Relaxed structures from a DFT study of these cases:
- a large monolayer island on the (110) surface of Ta (Im-3m); unreconstructed, the step along [1-11] and the step along [001]
- the step along [1-10] on the (110) surface of Ta (Im-3m); unreconstructed, one layer high
- the step along [1-11] on the (110) surface of Ta (Im-3m); unreconstructed, one layer high
- the step along [001] on the (110) surface of Ta (Im-3m); unreconstructed, one layer high

They can include metastable forms, forms that only their symmetry keeps from distorting, and reference structures, such as a clean host or a free molecule. Many lattices were held, and may come from another functional.

A slab (34 Ta atoms), relaxed in PBEsol:
34
Lattice="3.2824 0 0 1.6412 14.1181 0 0 0 24.6" pbc="T T F"
Ta 2.462 4.704 6.275
Ta 0.821 6.9 6.507
Ta 2.462 9.174 6.899
Ta 4.103 11.422 7.263
Ta 2.462 13.689 7.579
Ta 2.462 1.836 7.895
Ta 0.821 4.193 8.31
Ta 2.462 6.491 8.708
Ta 4.103 8.789 9.097
Ta 2.462 11.083 9.47
Ta 4.103 13.376 9.808
Ta 0.821 1.512 10.147
Ta 2.462 3.792 10.585
Ta 0.821 6.108 10.991
Ta 2.462 8.411 11.362
Ta 4.103 10.706 11.746
Ta 2.462 12.982 12.124
Ta 2.462 1.136 12.476
Ta 0.821 3.413 12.854
Ta 2.462 5.707 13.238
Ta 4.103 8.01 13.609
Ta 2.462 10.326 14.015
Ta 4.103 12.606 14.453
Ta 0.821 0.742 14.792
Ta 2.462 3.035 15.13
Ta 0.821 5.329 15.503
Ta 2.462 7.627 15.892
Ta 4.103 9.926 16.29
Ta 2.462 12.282 16.705
Ta 2.462 0.429 17.021
Ta 0.821 2.697 17.337
Ta 2.462 4.944 17.701
Ta 4.103 7.218 18.093
Ta 2.462 9.415 18.325
